Relaxed crystal structures

Ta4CoC2 (Cmcm), relaxed in revTPSS:
{"group": "Cmcm", "cell": {"a": 3.147, "b": 10.462, "c": 11.049}, "sites": [["Ta", "4a", 0, 0, 0], ["Ta", "4c", 0, 0.4296, 0.25], ["Ta", "8f", 0, 0.2703, 0.6117], ["Co", "4c", 0, 0.1085, 0.25], ["C", "8f", 0, 0.3642, 0.0625]]}
